Relaxed point defects in ZnInAlO4 (Cmcm)

Each is one defect in a periodic cell, named by the atoms that it adds and removes. Nearby atoms may have rearranged, and its site needn't be the most stable one. Unless it was free, the lattice is the bulk crystal's, which may come from another functional.

Mn in place of one Zn atom (Al12In12MnO48Zn11, charge +2, atomic moments summing to 2.9 μB), loosely relaxed in r2SCAN:
84
Lattice="8.6564 -4.3984 0 0 8.7968 6.3475 0 -8.7968 6.3475" pbc="T T T"
O 4.438 -4.271 1.584
O 7.178 -4.219 1.584
Al 5.768 -3.081 1.585
Zn 2.851 -1.457 1.585
O 1.51 0.169 1.584
O 0.026 -2.14 3.024
O 5.832 -2.109 3.032
O 2.863 2.276 3.036
In 2.899 -4.398 3.161
In 0.004 -0.043 3.167
In 5.702 -0.015 3.223
O 0.012 2.284 3.228
O 5.802 -6.683 3.305
O 2.916 -2.275 3.311
Zn 2.891 -7.348 4.743
Al 0.003 -5.652 4.719
O 4.446 -4.536 4.745
O 7.156 -4.517 4.737
O 1.502 -0.119 4.738
O 7.286 -8.91 4.766
Zn 8.655 -7.338 4.751
Al 5.802 -5.724 4.755
O 1.373 -4.51 4.761
Zn 5.77 -2.949 4.759
Al 2.856 -1.327 4.773
O 4.212 -0.139 4.792
O 7.285 -0.11 4.752
Zn 2.889 1.45 4.773
Zn 8.655 1.46 4.763
Al 0.001 3.147 4.798
Al 5.801 3.072 4.763
O 1.373 4.288 4.754
O 4.447 4.262 4.773
O 5.786 -6.7 6.217
O 2.815 -2.311 6.225
O 8.644 -2.28 6.186
O 5.8 2.114 6.214
O 2.915 6.522 6.206
In 5.703 -8.813 6.294
O 0.015 -6.515 6.289
In 2.947 -4.418 6.299
In 0.005 8.754 6.348
In 8.654 -4.394 6.352
In 5.767 -0.003 6.362
In 2.898 4.399 6.355
O 5.835 -10.907 6.486
O 2.867 -6.521 6.479
O 8.633 -6.528 6.483
O 5.737 -2.123 6.479
O 2.884 2.287 6.483
O 0.028 6.656 6.492
Mn 8.64 -10.188 7.932
O 7.409 -8.818 7.935
O 4.26 -8.673 7.931
Al 2.91 -7.482 7.931
Zn 5.778 -5.84 7.932
O 1.23 -4.433 7.93
O 4.388 -4.277 7.933
O 7.115 -4.271 7.932
Al 0 -3.053 7.931
Al 5.759 -3.081 7.933
Zn 2.912 -1.431 7.931
O 1.517 0.131 7.932
O 4.233 0.13 7.932
O 7.305 0.1 7.932
Al 2.879 1.321 7.932
Zn 0.013 2.931 7.932
Zn 5.77 2.945 7.933
O 1.369 4.507 7.931
Al 0.004 5.68 7.932
O 8.632 -6.528 9.379
O 5.736 -2.123 9.386
O 2.883 2.287 9.381
In 8.655 -4.394 9.512
In 5.768 -0.003 9.503
O 5.784 -6.699 9.648
In 2.948 -4.418 9.565
O 2.816 -2.31 9.639
O 8.644 -2.281 9.677
O 7.156 -4.519 11.126
Zn 5.772 -2.95 11.106
Al 2.858 -1.327 11.091
O 1.504 -0.12 11.125
O 4.214 -0.138 11.074

Mn in place of one Zn atom (Al24In24MnO96Zn23, charge +1, atomic moments summing to 3.8 μB), relaxed in r2SCAN:
168
Lattice="0 0 12.695 11.5418 0 6.3475 -2.8855 13.1952 6.3475" pbc="T T T"
O 1.491 0.188 1.587
O 2.864 2.278 3.039
O 0.004 2.208 3.314
Zn 2.908 1.453 4.771
Al 0.003 3.135 4.809
O 1.366 4.29 4.769
Zn 0.004 5.873 4.765
O -1.523 8.657 4.752
O 0.001 2.119 6.209
O 5.788 2.116 6.213
O 2.892 6.522 6.21
In 0.002 8.802 6.346
In 0.002 0.002 6.352
In 2.894 4.407 6.355
O 2.889 2.287 6.487
O 8.686 2.278 6.485
O 0.002 6.686 6.488
O 1.529 0.133 7.935
O 4.247 0.132 7.934
O 7.314 0.12 7.935
O 10.058 0.189 7.935
Al 2.89 1.318 7.935
Al 8.639 1.317 7.935
Zn -0.002 2.959 7.934
Zn 5.763 2.951 7.934
O 1.357 4.529 7.934
O 4.424 4.532 7.934
O 7.141 4.523 7.935
Al 0.001 5.718 7.934
Al 5.781 5.717 7.935
Zn 2.883 7.36 7.933
O -1.526 8.918 7.933
O 1.526 8.934 7.934
O 4.247 8.931 7.934
Al 2.887 10.115 7.934
Zn -0.007 11.75 7.931
O 2.888 2.287 9.383
O 8.687 2.278 9.385
O 0.002 6.686 9.38
O 5.784 6.678 9.386
O 2.884 11.076 9.387
In 0.001 0.002 9.517
In 2.894 4.407 9.514
In 8.646 4.392 9.531
In 0.002 8.802 9.522
In 5.77 8.8 9.523
In 2.889 13.192 9.522
O 8.675 6.504 9.647
O 0.001 2.119 9.659
O 5.789 2.116 9.655
O 2.893 6.523 9.658
O -0.016 10.927 9.653
Zn 2.903 1.454 11.101
Zn 8.649 1.454 11.117
Al 0.002 3.136 11.059
Al 5.772 3.079 11.108
O 1.365 4.292 11.099
O 4.417 4.266 11.106
O 7.129 4.263 11.109
O 10.181 4.29 11.117
Zn 5.776 5.846 11.109
Zn 0.002 5.874 11.104
Al 2.885 7.479 11.114
Al 8.659 7.474 11.101
O -1.522 8.657 11.115
O 1.525 8.663 11.114
O 4.244 8.663 11.114
O 7.303 8.661 11.104
Zn 2.89 10.239 11.109
Zn 8.662 10.229 11.103
Al 0 11.885 11.107
Al 5.777 11.886 11.113
O -1.362 13.084 11.093
O 1.357 13.069 11.109
O 4.42 13.071 11.109
O 5.756 2.116 12.56
O 0.003 2.208 12.554
O 2.867 6.506 12.567
O 8.651 6.515 12.555
O -0.004 10.919 12.554
O 5.792 10.925 12.564
In 2.898 4.393 12.684
In 8.65 4.403 12.701
In 0.001 8.79 12.699
In 5.774 8.798 12.693
In 2.888 13.191 12.695
In 8.659 13.162 12.678
O 2.863 2.279 12.832
O 8.658 2.285 12.834
O 0.002 6.652 12.85
O 5.76 6.675 12.832
O 2.891 11.077 12.83
O 8.66 11.061 12.835
O 4.234 0.122 14.281
O 7.297 0.133 14.281
O 10.015 0.131 14.282
Al 2.908 1.319 14.282
Al 8.655 1.317 14.282
Mn -0.002 2.829 14.282
Zn 5.772 2.95 14.281
O 1.31 4.406 14.282
O 4.4 4.525 14.282
O 7.118 4.527 14.282
O 10.185 4.53 14.282
Al 0 5.672 14.282
Al 5.762 5.715 14.283
Zn 8.653 7.344 14.281
Zn 2.887 7.362 14.281
O -1.527 8.928 14.281
O 1.528 8.929 14.282
O 4.246 8.929 14.282
O 7.296 8.918 14.282
Al 2.889 10.115 14.282
Al 8.657 10.091 14.283
Zn 0.004 11.747 14.281
Zn 5.784 11.747 14.285
O 8.657 2.285 15.73
O 0.001 6.652 15.714
O 5.76 6.674 15.734
O 2.89 11.077 15.734
O 8.659 11.06 15.731
In 2.899 4.392 15.879
In 8.65 4.403 15.863
In 0.001 8.79 15.864
In 5.774 8.796 15.871
In 2.888 13.192 15.869
In 8.661 13.161 15.886
O 5.757 2.116 16.003
O 2.868 6.505 15.996
O 8.651 6.516 16.007
O -0.004 10.919 16.008
O 5.792 10.922 16.004
Zn 8.643 1.453 17.448
O 10.18 4.291 17.448
Al 2.885 7.478 17.449
O 1.525 8.663 17.448
O 7.141 13.083 17.439
Al 5.772 3.078 17.456
O 4.417 4.265 17.458
O 7.129 4.263 17.455
Zn 5.776 5.846 17.458
Al 8.659 7.474 17.461
O 4.244 8.663 17.45
O 7.304 8.661 17.46
Zn 2.889 10.238 17.455
Zn 8.663 10.229 17.464
Al -0.001 11.886 17.454
Al 5.777 11.887 17.453
O -1.363 13.084 17.471
O 1.356 13.07 17.454
O 4.422 13.072 17.455
O 8.674 6.504 18.916
O -0.016 10.926 18.907
O 5.778 10.924 18.902
In 8.645 4.392 19.033
In 5.771 8.801 19.041
In 2.889 13.192 19.04
O 5.785 6.678 19.18
O 2.885 11.076 19.176
O 8.661 11.082 19.179
O 10.23 4.41 20.629
Zn 8.651 7.363 20.628
O 7.299 8.933 20.63
Al 8.657 10.116 20.63
Zn 5.765 11.748 20.629
O 8.659 11.082 22.082
O 5.778 10.924 22.358
O 7.139 13.084 23.82

Mn in place of one Zn atom (Al12In12MnO48Zn11, charge +3, atomic moments summing to 1.9 μB), loosely relaxed in HSE06:
84
Lattice="8.6564 -4.3984 0 0 8.7968 6.3475 0 -8.7968 6.3475" pbc="T T T"
O 4.443 -4.258 1.584
O 7.184 -4.251 1.584
Al 5.791 -3.08 1.583
Zn 2.853 -1.479 1.586
O 1.494 0.134 1.584
O 0.028 -2.21 3.019
O 5.857 -2.086 3.02
O 2.839 2.287 3.035
O 0.015 2.372 3.043
In 8.655 -4.545 3.141
In 2.901 -4.405 3.159
In 5.629 -0.008 3.241
O 5.812 -6.708 3.306
O 2.918 -2.294 3.32
Zn 2.882 -7.355 4.738
Al 5.817 -5.738 4.746
O 4.464 -4.547 4.73
O 7.173 -4.523 4.71
Zn 5.774 -2.954 4.743
O 1.483 -0.126 4.71
O 7.273 -0.125 4.71
Zn 8.655 1.439 4.746
O 1.384 4.273 4.718
O 7.273 -8.922 4.806
Zn 8.655 -7.357 4.767
Al 0.001 -5.628 4.757
O 1.384 -4.523 4.799
Al 2.838 -1.342 4.779
O 4.193 -0.151 4.811
Zn 2.881 1.441 4.776
Al 5.815 3.059 4.774
Al 0.001 3.169 4.761
O 4.463 4.251 4.788
O 8.649 -2.276 6.127
O 5.786 -6.705 6.217
O 2.801 -2.323 6.234
O 5.811 2.088 6.214
O 2.918 6.504 6.199
In 5.63 -8.805 6.275
In 3.007 -4.416 6.28
In 0.001 0.032 6.337
In 5.775 -0.017 6.364
In 8.655 4.25 6.376
In 2.9 4.392 6.358
O 5.858 -10.884 6.494
O 2.84 -6.51 6.479
O 8.631 -6.477 6.464
O 0.015 -6.424 6.475
O 5.737 -2.128 6.47
O 2.889 2.29 6.483
O 0.03 6.585 6.494
Mn 8.628 -9.992 7.933
O 4.236 -8.661 7.931
O 7.436 -8.738 7.933
Al 2.867 -7.478 7.931
Zn 5.792 -5.83 7.934
O 1.206 -4.365 7.931
O 4.396 -4.275 7.933
O 7.135 -4.246 7.932
Al 5.766 -3.071 7.931
Al 0.018 -2.932 7.931
Zn 2.925 -1.417 7.934
O 7.304 0.045 7.932
O 4.243 0.129 7.932
O 1.506 0.158 7.932
Al 2.891 1.324 7.931
Zn 0.026 2.895 7.934
Zn 5.739 2.936 7.934
O 1.381 4.465 7.932
Al 0.004 5.615 7.931
O 8.63 -6.477 9.398
O 5.735 -2.127 9.391
O 2.889 2.291 9.378
In 0.002 0.031 9.528
In 5.775 -0.016 9.5
In 3.008 -4.417 9.584
O 2.803 -2.324 9.633
O 5.784 -6.705 9.651
O 8.649 -2.277 9.74
Zn 5.777 -2.955 11.118
Al 2.84 -1.342 11.088
O 4.194 -0.15 11.053
O 7.173 -4.524 11.154
O 1.484 -0.127 11.155

Mn in place of one Zn atom (Al12In12MnO48Zn11, charge +2, atomic moments summing to 2.9 μB), loosely relaxed in HSE06:
84
Lattice="8.6564 -4.3984 0 0 8.7968 6.3475 0 -8.7968 6.3475" pbc="T T T"
O 4.436 -4.268 1.585
O 7.179 -4.21 1.585
Al 5.765 -3.075 1.584
Zn 2.851 -1.46 1.585
O 1.51 0.174 1.585
O 0.022 -2.135 3.022
O 5.827 -2.101 3.028
O 2.868 2.284 3.033
In 2.895 -4.397 3.156
In 0.004 -0.048 3.167
In 5.694 -0.017 3.226
O 0.011 2.294 3.217
O 5.799 -6.69 3.308
O 2.913 -2.284 3.315
Zn 2.891 -7.35 4.74
Al 0.002 -5.654 4.723
O 4.446 -4.542 4.743
O 7.157 -4.521 4.736
O 1.502 -0.124 4.738
O 7.284 -0.115 4.749
O 7.284 -8.913 4.769
Al 5.803 -5.731 4.756
O 1.375 -4.514 4.765
Zn 5.769 -2.951 4.758
Zn -0.001 -2.94 4.752
Al 2.855 -1.335 4.774
O 4.212 -0.146 4.795
Zn 2.89 1.446 4.773
Al 0.001 3.143 4.794
Al 5.803 3.066 4.764
O 1.375 4.282 4.751
O 4.446 4.255 4.774
Zn 0 5.857 4.762
O 5.79 -6.708 6.216
O 2.817 -2.319 6.226
O 8.645 -2.286 6.18
O 5.798 2.107 6.212
O 2.913 6.514 6.203
In 5.694 -8.814 6.291
O 0.014 -6.504 6.3
In 2.955 -4.418 6.295
In 8.654 -4.392 6.349
In 5.772 -0.002 6.365
In 2.895 4.4 6.36
In 0.005 8.748 6.351
O 5.829 -10.899 6.488
O 2.871 -6.513 6.481
O 8.636 -6.52 6.487
O 5.738 -2.116 6.48
O 2.884 2.293 6.484
O 0.024 6.662 6.493
Mn 8.641 -10.188 7.933
O 7.424 -8.824 7.934
O 4.261 -8.669 7.932
Al 2.91 -7.477 7.931
Zn 5.778 -5.838 7.934
O 1.217 -4.44 7.929
O 4.388 -4.272 7.931
O 7.116 -4.265 7.932
Al 5.76 -3.073 7.932
Al 0.001 -3.045 7.931
Zn 2.913 -1.429 7.933
O 1.515 0.137 7.931
O 4.234 0.133 7.932
O 7.306 0.103 7.932
Al 2.88 1.326 7.931
Zn 0.014 2.931 7.933
Zn 5.768 2.947 7.934
O 1.367 4.511 7.932
Al 0.003 5.686 7.931
O 8.635 -6.519 9.374
O 5.737 -2.116 9.384
O 2.883 2.294 9.377
In -0.001 0.006 9.514
In 5.772 -0.002 9.5
In 2.955 -4.417 9.567
O 2.818 -2.319 9.64
O 5.788 -6.707 9.651
O 8.645 -2.286 9.685
O 7.159 -4.522 11.128
Zn 5.771 -2.952 11.106
Al 2.856 -1.335 11.091
O 1.503 -0.123 11.127
O 4.212 -0.145 11.07

Mn in place of one Zn atom (Al12In12MnO48Zn11, charge +1, atomic moments summing to 3.8 μB), loosely relaxed in HSE06:
84
Lattice="8.6564 -4.3984 0 0 8.7968 6.3475 0 -8.7968 6.3475" pbc="T T T"
O 4.427 -4.268 1.584
O 7.179 -4.192 1.584
Al 5.755 -3.07 1.584
Zn 2.865 -1.437 1.585
O 1.494 0.198 1.584
O 0.011 -2.118 3.025
O 5.799 -2.112 3.035
O 2.874 2.283 3.033
In 2.894 -4.394 3.167
In 0.002 -0.028 3.19
In 5.758 -0.007 3.189
O 5.787 -6.675 3.308
O 2.897 -2.276 3.307
O 0.005 2.212 3.303
O 7.291 -8.914 4.747
Zn 2.897 -7.349 4.747
Al 0.002 -5.672 4.709
O 1.368 -4.515 4.747
Al 5.782 -5.72 4.761
O 4.423 -4.533 4.758
O 7.146 -4.527 4.753
Zn 5.763 -2.951 4.766
Zn 0.001 -2.94 4.758
Al 2.878 -1.322 4.764
O 1.514 -0.128 4.751
O 4.236 -0.135 4.768
O 7.291 -0.117 4.771
Zn 2.897 1.448 4.767
Al 0.001 3.125 4.809
Al 5.782 3.078 4.758
O 1.367 4.281 4.769
O 4.424 4.264 4.759
Zn 0.001 5.857 4.757
O 5.779 -6.694 6.211
O 0.006 -6.584 6.215
O 2.855 -2.297 6.211
O 8.651 -2.296 6.204
O 5.787 2.122 6.211
O 2.895 6.521 6.21
In 5.758 -8.804 6.328
In 2.899 -4.405 6.333
In 2.893 4.403 6.349
In 0.001 -0.013 6.36
In 5.766 0.006 6.355
O 5.8 -10.909 6.481
O 2.875 -6.514 6.481
O 8.648 -6.536 6.499
O 5.756 -2.108 6.486
O 2.886 2.293 6.485
O 0.012 6.679 6.49
Mn 8.654 -10.367 7.933
O 7.343 -8.785 7.932
O 4.25 -8.672 7.932
Al 2.915 -7.473 7.931
Al 8.653 -7.518 7.932
Zn 5.774 -5.837 7.933
O 1.304 -4.392 7.933
O 4.4 -4.266 7.932
O 7.122 -4.267 7.932
Al 5.765 -3.076 7.932
Zn 2.899 -1.438 7.932
O 1.525 0.132 7.932
O 4.24 0.139 7.932
O 7.301 0.124 7.932
Al 2.88 1.325 7.931
Zn 0.006 2.944 7.933
Zn 5.778 2.96 7.933
O 1.365 4.525 7.932
Al 0.003 5.703 7.931
O 8.647 -6.536 9.365
O 5.756 -2.108 9.378
O 2.885 2.293 9.377
In 2.899 -4.405 9.532
In 0 -0.014 9.503
In 5.766 0.006 9.511
O 5.778 -6.694 9.655
O 2.856 -2.297 9.653
O 8.652 -2.296 9.662
O 7.146 -4.527 11.111
Zn 5.763 -2.95 11.097
Al 2.878 -1.322 11.1
O 1.514 -0.128 11.112
O 4.235 -0.135 11.097
In 0.003 -0.028 12.674

Mn in place of one Zn atom (Al12In12MnO48Zn11, atomic moments summing to 4.7 μB), relaxed in HSE06:
84
Lattice="8.6564 -4.3984 0 0 8.7968 6.3475 0 -8.7968 6.3475" pbc="T T T"
O 4.415 -4.266 1.584
O 7.134 -4.26 1.584
Al 5.77 -3.08 1.585
Zn 2.884 -1.444 1.586
O 1.522 0.138 1.584
O 0.003 -2.117 3.032
O 5.781 -2.107 3.028
O 2.875 2.292 3.027
In 2.888 -4.397 3.172
In 0.001 -0.015 3.18
In 5.771 0.004 3.172
O 5.772 -6.683 3.312
O 2.893 -2.285 3.311
O 0 2.074 3.383
Al 0.001 -5.72 4.727
O 7.299 -8.931 4.753
Zn 2.875 -7.348 4.76
Al 5.768 -5.717 4.76
O 1.359 -4.532 4.753
O 4.414 -4.527 4.757
O 7.128 -4.538 4.765
Zn 0.001 -2.955 4.761
Zn 5.784 -2.951 4.756
Al 2.892 -1.319 4.759
O 1.532 -0.14 4.764
O 4.245 -0.128 4.757
O 7.299 -0.134 4.764
Zn 2.875 1.448 4.755
Al 0.001 3.076 4.79
Al 5.768 3.079 4.759
O 1.358 4.264 4.764
O 4.414 4.27 4.761
Zn 0.001 5.842 4.753
O 0.001 -6.722 6.134
O 5.761 -6.685 6.205
O 2.892 -2.285 6.205
O 0 2.11 6.231
O 5.771 2.113 6.206
O 2.893 6.513 6.207
In 5.77 -8.793 6.345
In 2.889 -4.392 6.344
In 0.001 0.002 6.348
In 5.77 0.001 6.347
In 2.887 4.401 6.345
In 0.001 8.781 6.336
O 5.784 -10.905 6.489
O 2.876 -6.505 6.489
O 0.001 -2.108 6.481
O 5.774 -2.112 6.484
O 2.886 2.287 6.484
O 0.005 6.679 6.482
O 4.241 -8.664 7.932
O 7.29 -8.639 7.932
Al 2.886 -7.478 7.931
Mn 0 -5.893 7.932
Zn 5.773 -5.846 7.933
O 4.415 -4.265 7.932
O 7.128 -4.271 7.932
O 1.368 -4.242 7.932
Al 0.002 -3.068 7.931
Al 5.775 -3.079 7.932
Zn 2.886 -1.448 7.933
O 1.531 0.128 7.932
O 4.244 0.134 7.932
O 7.297 0.139 7.932
Al 2.883 1.319 7.931
Zn 0.002 2.965 7.933
Zn 5.773 2.951 7.933
O 1.363 4.538 7.932
Al 0.002 5.718 7.931
O -0.001 -2.108 9.38
O 5.772 -2.111 9.38
O 2.886 2.287 9.379
In 2.889 -4.392 9.521
In 0.002 0.002 9.517
In 5.77 0.001 9.517
O 0.001 2.11 9.634
O 5.761 -6.685 9.661
O 2.893 -2.286 9.661
O 7.128 -4.538 11.1
Zn 5.783 -2.952 11.108
Al 2.892 -1.319 11.106
O 1.532 -0.14 11.1
O 4.245 -0.128 11.108
